Relaxed surfaces of SiS2 (P21/c)

Miller indices refer to the conventional cell with roughly a = 6.4 Å, b = 7.9 Å, c = 5.9 Å, beta = 104.1°. A slab's termination, or an adsorbate's site, needn't be the most stable one. Unless it was free, the lattice is the bulk crystal's, which may come from another functional.

A (100) slab (16 S and 8 Si atoms), relaxed in r2SCAN+rVV10:
24
Lattice="5.8434 0 0 0 7.8144 0 0 0 22.766" pbc="T T F"
S 1.898 1.113 6.832
S 4.819 2.794 6.832
S 1.728 4.744 6.994
S 4.65 6.978 6.994
Si 3.882 1.056 7.624
Si 0.96 2.852 7.624
Si 1.952 4.965 9.104
Si 4.874 6.757 9.104
S 4.104 0.835 9.736
S 1.182 3.072 9.736
S 3.94 5.013 9.889
S 1.018 6.709 9.889
S 0.401 1.106 12.877
S 3.323 2.801 12.877
S 0.237 4.743 13.03
S 3.159 6.979 13.03
Si 2.389 1.058 13.662
Si 5.311 2.85 13.662
Si 0.46 4.963 15.142
Si 3.381 6.759 15.142
S 2.613 0.837 15.772
S 5.535 3.07 15.772
S 2.444 5.021 15.934
S 5.365 6.701 15.934
